Relaxed structures from a DFT study of F at the Σ5 (310)[001] symmetric tilt grain boundary in fcc Rh

They can include metastable forms and reference structures, such as a clean host or a free molecule. Learned potentials proposed many of the starting structures, and made any amorphous part.

A periodic cell (FRh152), relaxed in r2SCAN with the first 24 atoms held:
153
Lattice="7.6012 6.0093 0 -7.6012 6.0093 0 0 0 23.541" pbc="T T T"
Rh -1.9 2.79 0.584
Rh 1.9 2.79 0.584
Rh -1.9 8.799 0.584
Rh 1.9 8.799 0.584
Rh 0 0.885 0.99
Rh -3.801 6.894 0.99
Rh 0 6.894 0.99
Rh 3.801 6.894 0.99
Rh -5.701 5.105 1.767
Rh -1.9 5.105 1.767
Rh 1.9 5.105 1.767
Rh 5.701 5.105 1.767
Rh -1.9 2.1 21.774
Rh 1.9 2.1 21.774
Rh -1.9 8.109 21.774
Rh 1.9 8.109 21.774
Rh -3.8 3.89 22.551
Rh 0 3.889 22.551
Rh 3.8 3.89 22.551
Rh 0 9.899 22.551
Rh -5.701 5.795 22.957
Rh -1.9 5.795 22.957
Rh 1.9 5.794 22.957
Rh 5.701 5.795 22.957
Rh -3.802 3.294 2.259
Rh 0 3.294 2.263
Rh 3.802 3.294 2.258
Rh 0 9.306 2.255
Rh -5.701 7.507 2.846
Rh -1.898 7.505 2.842
Rh 1.899 7.505 2.843
Rh 5.704 7.507 2.847
Rh -3.806 5.688 3.474
Rh -0.001 5.688 3.475
Rh 3.804 5.689 3.473
Rh 0 11.697 3.478
Rh -1.905 3.882 4.098
Rh 1.905 3.882 4.097
Rh -1.898 9.889 4.099
Rh 1.897 9.889 4.099
Rh 0 2.078 4.677
Rh -3.803 8.095 4.671
Rh 0 8.094 4.665
Rh 3.803 8.095 4.671
Rh -1.912 6.306 5.245
Rh 1.911 6.306 5.244
Rh -5.703 6.298 5.253
Rh 5.702 6.298 5.254
Rh -0.001 4.497 5.842
Rh -3.813 4.486 5.87
Rh 3.808 4.486 5.87
Rh -0.002 10.498 5.877
Rh -1.904 2.67 6.488
Rh 1.899 2.67 6.487
Rh -1.897 8.689 6.486
Rh 1.893 8.688 6.485
Rh -0.003 0.886 7.101
Rh -3.801 6.894 7.058
Rh -0.004 6.903 7.051
Rh 3.796 6.893 7.06
Rh -1.899 5.095 7.61
Rh 1.891 5.095 7.609
Rh -5.716 5.099 7.659
Rh 5.71 5.098 7.658
Rh -0.003 3.317 8.184
Rh -3.807 3.274 8.255
Rh 3.8 3.273 8.255
Rh -0.002 9.288 8.275
Rh -5.697 7.47 8.908
Rh -1.899 7.468 8.892
Rh 1.89 7.468 8.892
Rh 5.69 7.47 8.907
Rh -0.003 5.721 9.443
Rh -3.775 5.665 9.451
Rh 3.77 5.663 9.451
Rh -0.003 11.712 9.521
Rh -1.963 3.897 9.961
Rh 1.959 3.9 9.96
Rh -1.912 9.847 9.969
Rh 1.905 9.847 9.97
F 0 3.193 10.704
Rh -3.802 8.08 10.755
Rh -0.002 8.097 10.784
Rh 3.8 8.079 10.752
Rh -5.571 6.079 11.181
Rh 5.563 6.078 11.183
Rh -1.902 6.186 11.188
Rh 1.896 6.187 11.188
Rh -0.006 1.428 11.815
Rh -2.008 3.275 12.382
Rh 1.999 3.274 12.383
Rh -1.914 9.238 12.353
Rh 1.906 9.237 12.353
Rh -3.8 5.145 12.847
Rh 3.787 5.146 12.846
Rh -0.006 5.202 12.825
Rh -0.005 11.1 12.775
Rh -5.684 6.94 13.532
Rh -1.907 6.932 13.547
Rh 1.897 6.931 13.546
Rh 5.674 6.941 13.533
Rh -0.003 2.79 14.075
Rh -3.785 8.732 14.083
Rh -0.004 8.714 14.053
Rh 3.777 8.733 14.084
Rh -5.716 4.519 14.644
Rh 5.707 4.52 14.644
Rh -1.906 4.532 14.669
Rh 1.898 4.531 14.67
Rh -0.003 0.332 15.261
Rh -3.805 6.335 15.276
Rh -0.003 6.322 15.29
Rh 3.798 6.335 15.277
Rh -1.899 2.134 15.897
Rh 1.896 2.134 15.899
Rh -1.898 8.139 15.895
Rh 1.894 8.139 15.895
Rh -3.809 3.93 16.48
Rh -0.003 3.922 16.494
Rh 3.805 3.929 16.48
Rh -0.003 9.931 16.467
Rh -5.711 5.717 17.044
Rh 5.704 5.718 17.044
Rh -1.896 5.714 17.068
Rh 1.891 5.713 17.068
Rh -0.003 1.512 17.668
Rh -3.804 7.521 17.667
Rh -0.003 7.522 17.675
Rh 3.798 7.521 17.666
Rh -1.904 3.32 18.294
Rh 1.901 3.32 18.294
Rh -1.901 9.328 18.289
Rh 1.899 9.328 18.289
Rh -3.806 5.112 18.866
Rh -0.002 5.117 18.883
Rh 3.8 5.112 18.867
Rh -0.003 11.116 18.864
Rh -5.705 6.902 19.438
Rh -1.908 6.905 19.445
Rh 1.901 6.906 19.445
Rh 5.698 6.902 19.438
Rh -0.002 2.697 20.066
Rh -3.803 8.709 20.068
Rh -0.001 8.71 20.07
Rh 3.799 8.71 20.068
Rh -5.701 4.511 20.694
Rh -1.9 4.511 20.696
Rh 1.9 4.512 20.696
Rh 5.701 4.511 20.694
Rh -0.001 0.297 21.277
Rh -3.802 6.309 21.281
Rh -0.001 6.31 21.286
Rh 3.801 6.309 21.281

A periodic cell (FRh151), relaxed in r2SCAN with the first 24 atoms held:
152
Lattice="7.6012 6.0093 0 -7.6012 6.0093 0 0 0 23.541" pbc="T T T"
Rh -1.9 2.79 0.584
Rh 1.9 2.79 0.584
Rh -1.9 8.799 0.584
Rh 1.9 8.799 0.584
Rh 0 0.885 0.99
Rh -3.801 6.894 0.99
Rh 0 6.894 0.99
Rh 3.801 6.894 0.99
Rh -5.701 5.105 1.767
Rh -1.9 5.105 1.767
Rh 1.9 5.105 1.767
Rh 5.701 5.105 1.767
Rh -1.9 2.1 21.774
Rh 1.9 2.1 21.774
Rh -1.9 8.109 21.774
Rh 1.9 8.109 21.774
Rh -3.8 3.89 22.551
Rh 0 3.889 22.551
Rh 3.8 3.89 22.551
Rh 0 9.899 22.551
Rh -5.701 5.795 22.957
Rh -1.9 5.795 22.957
Rh 1.9 5.794 22.957
Rh 5.701 5.795 22.957
Rh -3.801 3.303 2.269
Rh -0.001 3.303 2.267
Rh 3.8 3.301 2.268
Rh -0.001 9.309 2.273
Rh -1.901 1.507 2.855
Rh 1.899 1.507 2.854
Rh -1.901 7.517 2.858
Rh 1.901 7.516 2.856
Rh -3.801 5.703 3.484
Rh -0.002 5.704 3.485
Rh 3.799 5.703 3.483
Rh -0.006 11.709 3.485
Rh -1.903 3.901 4.113
Rh 1.895 3.901 4.11
Rh -1.908 9.905 4.128
Rh 1.9 9.91 4.114
Rh -0.006 2.106 4.687
Rh -3.806 8.116 4.689
Rh -0.001 8.116 4.695
Rh 3.8 8.114 4.689
Rh -5.705 6.327 5.261
Rh -1.903 6.322 5.268
Rh 1.893 6.327 5.268
Rh 5.695 6.323 5.266
Rh -3.802 4.514 5.89
Rh -0.006 4.517 5.892
Rh 3.781 4.525 5.897
Rh 0.007 10.531 5.899
Rh -1.905 2.71 6.513
Rh 1.888 2.712 6.505
Rh -1.907 8.724 6.509
Rh 1.894 8.713 6.514
Rh -0.006 0.922 7.081
Rh -3.808 6.93 7.085
Rh -0.014 6.922 7.105
Rh 3.788 6.934 7.088
Rh -5.697 5.133 7.67
Rh -1.903 5.136 7.69
Rh 1.88 5.14 7.679
Rh 5.694 5.152 7.668
Rh -3.803 3.33 8.304
Rh -0.012 3.345 8.305
Rh 3.793 3.331 8.28
Rh -0.008 9.331 8.291
Rh -1.91 1.522 8.926
Rh 1.881 1.526 8.9
Rh -1.913 7.52 8.904
Rh 1.883 7.526 8.925
Rh -3.822 5.719 9.467
Rh 3.791 5.733 9.507
Rh -0.008 11.739 9.495
Rh -0.058 5.738 9.573
Rh -1.906 3.929 10.021
Rh 1.915 3.915 10.015
Rh -1.904 9.923 9.991
Rh 1.878 9.926 10.021
Rh -3.845 8.207 10.745
Rh -0.004 2.127 10.78
Rh 3.791 8.13 10.784
Rh -0.02 8.155 10.784
Rh 1.878 6.243 11.184
Rh 5.696 6.228 11.188
Rh -5.716 6.253 11.176
F -2.646 6.375 11.613
Rh -1.897 9.269 12.35
Rh -1.909 3.197 12.352
Rh 1.898 3.185 12.362
Rh 1.884 9.185 12.359
Rh 0.036 5.064 12.746
Rh -3.899 5.001 12.781
Rh 3.784 5.119 12.752
Rh 0.01 11.136 12.753
Rh -5.699 6.889 13.546
Rh -1.805 6.936 13.464
Rh 1.9 6.889 13.547
Rh 5.7 6.886 13.544
Rh -0.006 2.684 14.035
Rh -3.789 8.704 14.027
Rh 0.007 8.718 14.046
Rh 3.805 8.682 14.046
Rh -1.895 4.503 14.597
Rh 1.899 4.484 14.621
Rh -1.902 10.504 14.631
Rh 1.903 10.491 14.624
Rh -3.785 6.308 15.229
Rh -0.003 6.296 15.238
Rh -0.001 0.294 15.261
Rh 3.8 6.298 15.26
Rh -1.895 8.092 15.844
Rh -1.898 2.1 15.88
Rh 1.909 2.099 15.875
Rh 1.904 8.107 15.886
Rh -3.792 3.901 16.45
Rh -0.002 3.9 16.451
Rh 3.798 3.892 16.452
Rh 0.004 9.904 16.454
Rh -5.696 5.69 17.028
Rh -1.901 5.688 17.024
Rh 1.902 5.688 17.036
Rh 5.701 5.686 17.036
Rh -3.796 7.497 17.646
Rh -0.001 7.497 17.649
Rh 0.001 1.494 17.654
Rh 3.802 7.501 17.657
Rh -1.899 3.303 18.277
Rh 1.9 3.3 18.274
Rh -1.9 9.302 18.267
Rh 1.904 9.311 18.276
Rh 0.003 11.102 18.848
Rh -3.8 5.094 18.852
Rh -0.001 5.093 18.853
Rh 3.803 5.09 18.852
Rh -5.701 6.89 19.427
Rh -1.903 6.888 19.427
Rh 1.899 6.889 19.429
Rh 5.702 6.89 19.43
Rh 0 2.688 20.058
Rh -3.8 8.694 20.053
Rh -0.001 8.695 20.054
Rh 3.801 8.696 20.059
Rh -1.9 4.504 20.688
Rh 1.902 4.503 20.686
Rh -1.899 10.513 20.685
Rh 1.902 10.513 20.687
Rh 0.001 0.29 21.27
Rh -3.801 6.3 21.271
Rh 0 6.301 21.272
Rh 3.8 6.298 21.27

A periodic cell (FRh152), relaxed in r2SCAN with the first 24 atoms held:
153
Lattice="7.6012 6.0093 0 -7.6012 6.0093 0 0 0 23.541" pbc="T T T"
Rh -1.9 2.79 0.584
Rh 1.9 2.79 0.584
Rh -1.9 8.799 0.584
Rh 1.9 8.799 0.584
Rh 0 0.885 0.99
Rh -3.801 6.894 0.99
Rh 0 6.894 0.99
Rh 3.801 6.894 0.99
Rh -5.701 5.105 1.767
Rh -1.9 5.105 1.767
Rh 1.9 5.105 1.767
Rh 5.701 5.105 1.767
Rh -1.9 2.1 21.774
Rh 1.9 2.1 21.774
Rh -1.9 8.109 21.774
Rh 1.9 8.109 21.774
Rh -3.8 3.89 22.551
Rh 0 3.889 22.551
Rh 3.8 3.89 22.551
Rh 0 9.899 22.551
Rh -5.701 5.795 22.957
Rh -1.9 5.795 22.957
Rh 1.9 5.794 22.957
Rh 5.701 5.795 22.957
Rh -3.8 3.305 2.261
Rh 0 3.303 2.26
Rh 3.8 3.305 2.26
Rh 0 9.312 2.263
Rh -1.9 1.507 2.849
Rh 1.902 1.507 2.849
Rh -1.902 7.519 2.847
Rh 1.905 7.519 2.847
Rh -3.802 5.704 3.476
Rh -0.001 5.712 3.463
Rh 3.8 5.704 3.476
Rh -0.001 11.713 3.479
Rh -1.901 3.901 4.101
Rh 1.9 3.9 4.1
Rh -1.9 9.91 4.104
Rh 1.9 9.909 4.105
Rh 0 2.106 4.677
Rh -3.8 8.116 4.679
Rh 0 8.116 4.676
Rh 3.801 8.116 4.679
Rh -5.701 6.325 5.255
Rh -1.899 6.326 5.251
Rh 1.898 6.326 5.251
Rh 5.7 6.325 5.255
Rh -3.804 4.519 5.875
Rh -0.003 4.524 5.853
Rh 3.801 4.519 5.873
Rh -0.001 10.526 5.878
Rh -1.899 2.714 6.49
Rh 1.896 2.715 6.488
Rh -1.899 8.72 6.496
Rh 1.894 8.72 6.497
Rh -0.002 0.921 7.072
Rh -3.8 6.93 7.068
Rh -0.003 6.93 7.071
Rh 3.794 6.93 7.069
Rh -1.898 5.139 7.64
Rh 1.892 5.138 7.636
Rh -5.705 5.135 7.654
Rh 5.701 5.135 7.653
Rh -3.806 3.327 8.267
Rh -0.001 3.346 8.269
Rh 3.801 3.328 8.264
Rh 0 9.343 8.285
Rh -1.909 1.523 8.888
Rh 1.907 1.521 8.886
Rh -1.895 7.522 8.902
Rh 1.887 7.525 8.902
Rh -3.792 5.731 9.472
Rh -0.002 5.74 9.505
Rh 3.786 5.732 9.471
Rh -0.003 11.746 9.479
Rh -1.928 3.942 9.986
Rh 1.927 3.949 9.985
Rh -1.909 9.916 9.993
Rh 1.903 9.926 10.004
Rh 0.018 2.302 10.624
Rh -3.8 8.152 10.743
Rh 3.8 8.153 10.74
Rh -0.003 8.146 10.761
Rh -5.616 6.218 11.17
Rh -1.911 6.243 11.191
Rh 1.905 6.247 11.192
Rh 5.585 6.193 11.162
F -0.126 0.975 12.276
Rh -1.927 3.226 12.36
Rh 1.908 3.202 12.356
Rh -1.929 9.17 12.352
Rh 1.933 9.153 12.355
Rh -3.8 5.09 12.781
Rh -0.007 5.098 12.752
Rh 3.772 5.077 12.788
Rh 0.03 10.882 12.808
Rh -5.62 6.886 13.57
Rh -1.906 6.87 13.56
Rh 1.894 6.864 13.563
Rh 5.582 6.899 13.578
Rh -0.001 8.657 14.04
Rh -0.002 2.747 14.122
Rh -3.802 8.688 14.068
Rh 3.789 8.695 14.079
Rh 1.897 4.477 14.648
Rh -1.907 10.478 14.628
Rh 1.905 10.474 14.639
Rh -1.909 4.483 14.65
Rh -0.005 0.291 15.26
Rh -3.793 6.291 15.285
Rh -0.005 6.277 15.277
Rh 3.787 6.288 15.281
Rh -1.902 2.095 15.907
Rh 1.898 2.091 15.903
Rh -1.893 8.097 15.897
Rh 1.891 8.094 15.901
Rh -3.807 3.89 16.48
Rh -0.003 3.885 16.495
Rh 3.803 3.89 16.474
Rh -0.003 9.9 16.462
Rh -5.708 5.681 17.043
Rh 5.701 5.681 17.041
Rh -1.902 5.681 17.058
Rh 1.892 5.678 17.058
Rh -0.003 1.482 17.671
Rh -3.798 7.496 17.669
Rh -0.004 7.494 17.67
Rh 3.793 7.493 17.67
Rh -1.904 3.296 18.299
Rh 1.902 3.296 18.297
Rh -1.9 9.306 18.288
Rh 1.895 9.305 18.289
Rh -3.807 5.09 18.866
Rh -0.005 5.087 18.878
Rh 3.8 5.09 18.865
Rh -0.003 11.097 18.863
Rh -5.703 6.884 19.438
Rh -1.903 6.885 19.443
Rh 1.894 6.885 19.441
Rh 5.695 6.884 19.438
Rh -0.001 2.681 20.066
Rh -3.802 8.694 20.065
Rh -0.003 8.694 20.066
Rh 3.797 8.693 20.065
Rh -1.901 4.502 20.698
Rh 1.901 4.503 20.697
Rh -1.9 10.511 20.694
Rh 1.9 10.511 20.694
Rh -0.001 0.288 21.276
Rh -3.802 6.3 21.28
Rh -0.001 6.303 21.286
Rh 3.801 6.3 21.28

A periodic cell (FRh151), relaxed in r2SCAN with the first 24 atoms held:
152
Lattice="7.6012 6.0093 0 -7.6012 6.0093 0 0 0 23.541" pbc="T T T"
Rh -1.9 2.79 0.584
Rh 1.9 2.79 0.584
Rh -1.9 8.799 0.584
Rh 1.9 8.799 0.584
Rh 0 0.885 0.99
Rh -3.801 6.894 0.99
Rh 0 6.894 0.99
Rh 3.801 6.894 0.99
Rh -5.701 5.105 1.767
Rh -1.9 5.105 1.767
Rh 1.9 5.105 1.767
Rh 5.701 5.105 1.767
Rh -1.9 2.1 21.774
Rh 1.9 2.1 21.774
Rh -1.9 8.109 21.774
Rh 1.9 8.109 21.774
Rh -3.8 3.89 22.551
Rh 0 3.889 22.551
Rh 3.8 3.89 22.551
Rh 0 9.899 22.551
Rh -5.701 5.795 22.957
Rh -1.9 5.795 22.957
Rh 1.9 5.794 22.957
Rh 5.701 5.795 22.957
Rh -3.798 3.285 2.269
Rh 0.001 3.285 2.269
Rh 3.801 3.29 2.265
Rh 0.001 9.296 2.269
Rh -5.697 7.499 2.855
Rh -1.897 7.501 2.853
Rh 1.901 7.499 2.853
Rh 5.706 7.493 2.87
Rh -3.796 5.678 3.482
Rh 0 5.676 3.486
Rh 3.799 5.678 3.49
Rh -0.001 11.684 3.487
Rh -1.898 3.865 4.11
Rh 1.903 3.872 4.109
Rh -1.901 9.876 4.113
Rh 1.902 9.879 4.108
Rh 0.011 2.071 4.698
Rh -3.795 8.08 4.683
Rh -0.001 8.073 4.692
Rh 3.792 8.079 4.699
Rh -5.692 6.283 5.259
Rh -1.896 6.286 5.265
Rh 1.901 6.278 5.268
Rh 5.696 6.276 5.277
Rh -3.793 4.466 5.881
Rh -0.001 4.47 5.886
Rh 3.803 4.46 5.902
Rh -0.001 10.475 5.879
Rh 1.9 2.65 6.5
Rh -1.9 2.658 6.507
Rh -1.899 8.669 6.529
Rh 1.89 8.652 6.508
Rh -0.003 0.854 7.088
Rh -3.799 6.873 7.075
Rh -0.002 6.871 7.114
Rh 3.801 6.857 7.091
Rh -5.7 5.07 7.631
Rh 5.712 5.037 7.677
Rh -1.891 5.082 7.671
Rh 1.892 5.066 7.667
Rh -3.806 3.232 8.27
Rh -0.002 3.24 8.282
Rh 3.828 3.247 8.318
Rh 0.039 9.306 8.279
Rh -5.699 7.439 8.914
Rh -1.962 7.417 8.925
Rh 1.887 7.444 8.948
Rh 5.703 7.402 8.926
Rh -3.829 5.628 9.456
Rh 0 5.646 9.521
Rh 3.828 5.616 9.457
Rh 0.017 11.665 9.486
Rh -1.908 3.796 9.959
Rh 1.919 3.802 9.961
Rh 1.939 9.852 9.98
F -1.004 9.004 10.28
Rh -0.024 2.019 10.837
Rh -3.844 8.033 10.825
Rh 3.814 8.023 10.812
Rh 5.69 6.013 11.146
Rh -2.008 6.053 11.175
Rh 2.01 6.052 11.173
Rh -5.692 6.157 11.19
Rh 0.039 7.56 11.667
Rh -2.007 9.477 12.18
Rh -1.922 3.293 12.341
Rh 1.891 3.289 12.346
Rh 1.919 9.336 12.347
Rh -3.817 5.188 12.83
Rh -0.011 5.163 12.772
Rh 3.771 5.197 12.827
Rh 0.009 11.225 12.77
Rh -5.713 6.979 13.521
Rh -1.913 7.023 13.468
Rh 1.879 6.998 13.486
Rh 5.694 6.979 13.472
Rh -0.011 2.769 14.019
Rh -3.784 8.787 13.999
Rh -0.033 8.841 14.022
Rh 3.799 8.776 14.041
Rh -5.71 4.574 14.639
Rh -1.904 4.574 14.627
Rh 1.883 4.572 14.629
Rh 5.692 4.567 14.609
Rh -0.013 0.357 15.249
Rh -3.796 6.39 15.238
Rh -0.017 6.387 15.236
Rh 3.792 6.379 15.237
Rh -1.906 2.166 15.853
Rh 1.9 2.173 15.86
Rh -1.904 8.181 15.862
Rh 1.882 8.184 15.861
Rh -0.005 3.956 16.448
Rh 3.796 3.963 16.443
Rh -3.805 3.963 16.452
Rh -0.012 9.966 16.461
Rh -5.712 5.749 17.036
Rh 5.701 5.746 17.03
Rh -1.905 5.751 17.026
Rh 1.889 5.751 17.023
Rh -0.005 1.544 17.645
Rh -3.806 7.551 17.645
Rh -0.008 7.551 17.648
Rh 3.791 7.551 17.638
Rh -1.906 3.341 18.269
Rh 1.899 3.345 18.269
Rh -1.906 9.353 18.274
Rh 1.895 9.354 18.271
Rh -3.806 5.132 18.849
Rh -0.004 5.129 18.848
Rh 3.795 5.134 18.845
Rh -0.007 11.148 18.858
Rh -5.704 6.925 19.428
Rh -1.907 6.921 19.425
Rh 1.894 6.922 19.423
Rh 5.693 6.925 19.424
Rh -0.002 2.713 20.056
Rh -3.803 8.725 20.058
Rh -0.003 8.721 20.056
Rh 3.795 8.723 20.056
Rh -5.704 4.522 20.684
Rh -1.902 4.521 20.683
Rh 1.9 4.521 20.684
Rh 5.7 4.522 20.685
Rh -0.001 0.307 21.274
Rh -3.802 6.315 21.271
Rh -0.001 6.314 21.269
Rh 3.8 6.315 21.268

A periodic cell (FRh151), relaxed in r2SCAN with the first 24 atoms held:
152
Lattice="7.6012 6.0093 0 -7.6012 6.0093 0 0 0 23.541" pbc="T T T"
Rh -1.9 2.79 0.584
Rh 1.9 2.79 0.584
Rh -1.9 8.799 0.584
Rh 1.9 8.799 0.584
Rh 0 0.885 0.99
Rh -3.801 6.894 0.99
Rh 0 6.894 0.99
Rh 3.801 6.894 0.99
Rh -5.701 5.105 1.767
Rh -1.9 5.105 1.767
Rh 1.9 5.105 1.767
Rh 5.701 5.105 1.767
Rh -1.9 2.1 21.774
Rh 1.9 2.1 21.774
Rh -1.9 8.109 21.774
Rh 1.9 8.109 21.774
Rh -3.8 3.89 22.551
Rh 0 3.889 22.551
Rh 3.8 3.89 22.551
Rh 0 9.899 22.551
Rh -5.701 5.795 22.957
Rh -1.9 5.795 22.957
Rh 1.9 5.794 22.957
Rh 5.701 5.795 22.957
Rh -3.8 3.299 2.267
Rh 0 3.298 2.267
Rh 3.801 3.3 2.265
Rh 0 9.307 2.266
Rh -1.9 1.502 2.853
Rh 1.903 1.504 2.853
Rh -1.901 7.514 2.853
Rh 1.901 7.512 2.852
Rh -3.801 5.698 3.482
Rh -0.003 5.698 3.481
Rh 3.8 5.696 3.49
Rh 0.001 11.707 3.481
Rh -1.901 3.893 4.11
Rh 1.899 3.895 4.11
Rh -1.9 9.905 4.111
Rh 1.901 9.902 4.109
Rh 0.003 2.098 4.685
Rh -3.8 8.107 4.689
Rh -0.004 8.109 4.685
Rh 3.799 8.104 4.683
Rh -5.699 6.316 5.263
Rh -1.904 6.316 5.264
Rh 1.889 6.319 5.268
Rh 5.71 6.319 5.268
Rh -3.802 4.505 5.885
Rh -0.003 4.505 5.884
Rh 3.799 4.513 5.878
Rh -0.001 10.515 5.885
Rh -1.902 2.695 6.502
Rh 1.901 2.698 6.511
Rh -1.906 8.708 6.511
Rh 1.898 8.706 6.503
Rh -0.001 0.906 7.082
Rh -3.804 6.923 7.102
Rh -0.005 6.915 7.08
Rh 3.796 6.92 7.089
Rh -5.702 5.119 7.66
Rh -1.906 5.118 7.659
Rh 1.895 5.118 7.659
Rh 5.698 5.118 7.659
Rh -3.804 3.302 8.285
Rh -0.01 3.313 8.282
Rh 3.797 3.312 8.297
Rh 0.003 9.322 8.284
Rh -5.695 7.503 8.924
Rh -1.914 7.503 8.924
Rh 1.894 7.506 8.915
Rh 5.699 7.506 8.916
Rh -3.803 5.707 9.489
Rh -0.013 5.714 9.507
Rh 3.797 5.693 9.502
Rh 0.005 11.722 9.508
Rh -1.909 3.907 10.006
Rh 1.857 3.914 9.986
Rh -1.865 9.923 9.987
Rh 1.903 9.916 10.006
Rh 0.015 2.107 10.772
Rh -0.019 8.116 10.771
Rh 3.798 8.124 10.781
Rh -5.689 6.229 11.181
Rh -1.917 6.229 11.181
Rh 1.899 6.222 11.186
Rh 5.694 6.223 11.186
F -3.8 8.544 11.333
Rh 1.954 3.215 12.34
Rh -1.962 9.22 12.342
Rh -1.9 3.204 12.351
Rh 1.892 9.214 12.351
Rh -3.806 5.107 12.746
Rh 0.014 5.095 12.754
Rh 3.795 5.189 12.795
Rh -0.026 11.104 12.753
Rh -5.699 6.903 13.528
Rh -1.91 6.902 13.528
Rh 1.888 6.912 13.543
Rh 5.704 6.911 13.543
Rh 0.021 2.703 14.011
Rh -0.028 8.713 14.011
Rh 3.797 8.713 14.037
Rh -3.806 8.728 14.125
Rh -1.899 4.499 14.612
Rh 1.888 4.51 14.632
Rh 5.703 4.509 14.632
Rh 1.89 10.509 14.612
Rh -3.804 6.307 15.247
Rh -0.003 0.309 15.254
Rh -0.003 6.319 15.255
Rh 3.797 6.323 15.263
Rh -1.897 2.118 15.878
Rh 1.896 2.109 15.882
Rh -1.898 8.117 15.882
Rh 1.894 8.127 15.878
Rh -3.803 3.908 16.452
Rh -0.002 3.906 16.453
Rh 3.798 3.916 16.474
Rh -0.002 9.915 16.452
Rh -5.706 5.697 17.031
Rh -1.903 5.697 17.031
Rh 1.894 5.702 17.035
Rh 5.701 5.702 17.035
Rh -0.003 1.5 17.657
Rh -3.803 7.507 17.655
Rh -0.002 7.51 17.657
Rh 3.798 7.512 17.657
Rh -1.902 3.309 18.276
Rh 1.897 3.308 18.281
Rh -1.9 9.318 18.282
Rh 1.899 9.319 18.276
Rh -3.803 5.099 18.853
Rh -0.003 5.1 18.855
Rh 3.798 5.102 18.855
Rh -0.002 11.11 18.854
Rh -5.704 6.895 19.43
Rh -1.904 6.895 19.43
Rh 1.901 6.896 19.431
Rh 5.694 6.895 19.432
Rh -0.003 2.691 20.058
Rh -3.803 8.7 20.059
Rh -0.001 8.7 20.058
Rh 3.799 8.704 20.063
Rh -5.702 4.507 20.688
Rh -1.9 4.508 20.687
Rh 1.901 4.506 20.689
Rh 5.701 4.507 20.689
Rh -0.001 0.294 21.272
Rh -3.802 6.302 21.272
Rh 0 6.303 21.272
Rh 3.799 6.304 21.278
